Relaxed surfaces of Pb2ZrTiO6 (I4mm)

Miller indices refer to the conventional cell with roughly a = 5.7 Å, c = 8.6 Å. A slab's termination, or an adsorbate's site, needn't be the most stable one. Unless it was free, the lattice is the bulk crystal's, which may come from another functional.

A (323) slab (48 O, 16 Pb, 8 Ti and 8 Zr atoms), relaxed in r2SCAN with the first 31 atoms held:
80
Lattice="9.9186 0 0 -1.9565 9.9737 0 0 0 26.7377" pbc="T T F"
Pb 7.325 6.266 11.395
O 3.608 0.83 11.622
O 8.536 0.862 11.663
O 2.559 5.802 11.662
Zr 4.086 7.223 11.848
Pb 0.657 8.521 12.082
O 1.806 3.229 12.277
O 6.812 3.122 12.408
O 5.904 8.122 12.368
Ti 7.347 9.46 12.546
Pb 5.865 0.801 12.769
O 1.099 0.337 13.035
O 0.191 5.338 12.995
O 5.12 5.37 13.037
Zr 2.626 1.758 13.222
Pb 9.116 3.056 13.456
O 4.444 2.657 13.742
O 8.308 7.738 13.651
O 3.395 7.63 13.782
Ti 5.887 3.995 13.92
Pb 2.448 5.31 14.142
O 7.601 4.846 14.409
O 6.694 9.847 14.369
O 1.703 9.879 14.411
Zr -0.79 6.266 14.595
Pb 5.699 7.564 14.829
O 6.848 2.273 15.025
O 1.028 7.166 15.116
O 1.935 2.165 15.156
Ti 2.47 8.503 15.293
Pb -0.968 9.818 15.516
O 4.718 6.003 7.529
O 0.445 7.035 7.689
Pb -0.275 5.017 8.141
O -1.645 9.635 8.302
O 3.314 9.414 8.358
Pb 2.733 7.22 8.48
Ti 5.952 5.785 8.7
O 7.605 6.647 8.662
O 8.475 1.811 8.939
O 3.445 1.67 9.009
Zr -0.765 8.063 8.987
Pb 5.664 9.674 9.085
O 6.443 4.101 9.365
O 1.57 4.178 9.54
Pb 0.778 1.4 9.619
Ti 4.344 0.276 9.715
O 0.888 8.986 9.791
Pb 3.707 3.496 10.21
O 5.183 6.527 10.209
O -0.097 6.196 10.299
O 6.011 1.251 10.382
Zr 7.478 2.718 10.391
O 3.248 8.725 11.047
Ti 0.861 4.872 11.116
O -1.666 8.514 11.051
O 9.196 3.656 11.15
O 4.121 9.358 15.738
O 5.237 4.409 15.854
Pb 4.643 1.858 16.045
Zr 7.728 0.732 16.107
O 0.228 4.499 16.164
O 9.4 1.963 16.505
O 8.385 6.677 16.578
O 3.334 6.81 16.587
Ti 1.247 2.857 16.687
Pb 7.801 3.961 16.668
O 1.638 9.018 17.132
O 6.701 8.975 17.061
Zr 4.344 5.348 17.296
O 2.646 4.154 17.421
Pb 1.053 6.26 17.393
O 6.504 1.192 17.679
O 1.752 1.497 17.864
Ti 7.411 7.543 17.85
O 5.972 6.325 18.178
Pb 3.7 9.294 18.551
Zr 0.39 9.692 18.565
O -1.107 8.272 18.837
O 1.821 9.882 19.768

A (211) slab (30 O, 10 Pb, 5 Ti and 5 Zr atoms), relaxed in r2SCAN with the first 16 atoms held:
50
Lattice="5.8213 0 0 -2.4876 9.6015 0 0 0 27.3388" pbc="T T F"
Zr 1.987 6.757 11.82
Pb 1.684 3.136 12.363
O -0.817 3.516 12.473
O -2.073 8.281 12.521
O 0.81 8.33 12.544
Ti -0.766 9.412 13.042
Pb -1.086 5.777 13.579
O 3.358 1.227 13.694
O 0.608 1.293 13.724
O 2.235 6.107 13.795
Zr 4.757 2.437 14.251
Pb 1.966 8.418 14.795
O -0.535 8.797 14.905
O 0.696 3.961 14.953
O 3.579 4.01 14.976
Ti 2.003 5.092 15.474
O 2.1 7.437 7.416
Pb 4.246 2.646 7.679
O 2.034 2.92 7.782
O 3.303 0.474 8.419
O 0.311 0.332 8.539
Ti 2.163 8.778 8.461
Pb 1.577 5.015 8.616
O -0.792 4.937 8.826
Zr 1.721 1.494 9.273
Pb -1.005 7.052 9.829
O 3.648 2.814 9.986
O 2.144 7.968 10.126
O 0.617 3.059 10.175
Ti -0.979 4.034 10.575
O 3.565 5.569 11.081
O 0.489 5.685 11.104
O 2.015 0.835 11.262
Pb 4.43 0.562 11.497
O 3.922 6.348 16.021
O 0.989 6.589 15.998
O 4.852 1.699 16.144
Pb 1.776 1.188 16.157
Zr -0.662 7.707 16.911
Pb -1.068 4.49 17.166
O -2.106 9.133 17.276
O 0.899 9.199 17.262
O 2.212 4.456 17.397
Ti 4.777 0.84 17.734
O 0.438 1.895 18.486
O -0.367 6.492 18.469
O 3.59 1.938 18.713
Zr 1.95 3.05 18.883
Pb 1.766 6.333 19.101
O 1.669 4.433 20.186

A (211) slab (48 O, 16 Pb, 8 Ti and 8 Zr atoms), relaxed in r2SCAN with the first 16 atoms held:
80
Lattice="5.8213 0 0 -2.4876 9.6015 0 0 0 34.6334" pbc="T T F"
Ti 2.003 5.092 15.474
Pb 1.684 1.457 16.01
O 3.64 6.509 16.126
O 5.004 1.787 16.227
O 0.89 6.574 16.156
Zr -0.783 7.719 16.683
Pb 4.736 4.098 17.226
O 2.235 4.477 17.336
O 0.978 9.242 17.384
O -1.96 9.292 17.407
Ti 4.773 0.772 17.905
Pb 1.966 6.739 18.442
O 0.589 2.189 18.557
O 3.66 2.254 18.588
O -0.535 7.069 18.658
Zr 1.987 3.399 19.114
O 2.057 7.436 7.444
Pb 4.277 2.696 7.709
O 2.059 2.97 7.798
O 3.34 0.531 8.419
O 0.336 0.351 8.515
Ti 2.174 8.805 8.459
Pb 1.642 5.09 8.656
O -0.714 4.997 8.87
Zr 1.729 1.531 9.253
Pb -0.922 7.116 9.897
O 3.679 2.868 10.014
O 2.125 8.032 10.131
O 0.637 3.053 10.218
Ti -0.927 4.089 10.601
O 3.614 5.625 11.119
O 2.056 0.796 11.228
O 0.532 5.768 11.163
Pb 4.449 0.652 11.447
Zr 2.066 6.836 11.861
Pb 1.767 3.068 12.401
O -1.986 8.22 12.437
O -0.798 3.61 12.483
O 0.885 8.393 12.596
Ti -0.731 9.374 12.997
O 0.602 1.306 13.573
O 3.399 1.321 13.577
Pb -1.06 5.772 13.668
O 2.247 6.113 13.77
Zr 4.813 2.486 14.297
O 0.692 3.968 14.891
O 3.562 4.026 14.901
O -0.538 8.827 14.856
Pb 1.98 8.419 15.008
O 4.965 0.07 19.68
O 3.77 4.873 19.655
O 0.792 5.004 19.69
Pb -0.777 9.313 19.752
Ti -0.761 5.944 20.332
O -1.921 7.509 20.944
O 0.783 7.502 21.043
Pb 4.68 2.538 21.072
O 2.259 2.674 21.051
Zr 2.286 8.704 21.512
O -0.686 5.35 22.137
O 0.612 0.575 22.211
O 3.532 0.61 22.23
Pb 2.144 4.977 22.529
Ti 1.923 1.717 22.726
Pb -0.564 7.499 23.09
O 0.897 3.155 23.335
O 3.81 3.011 23.351
O 2.338 7.95 23.455
Zr -0.719 4.401 24.274
Pb 4.659 1.128 24.439
O 0.81 5.818 24.451
O 3.514 5.627 24.603
O 2.176 1.015 24.65
Ti 2.297 7.112 25.044
O -0.432 3.153 25.794
O 3.709 8.028 25.85
O 1.04 8.097 26.032
Zr -0.589 9.207 26.127
Pb 1.712 2.9 26.389
O 1.617 0.982 27.434
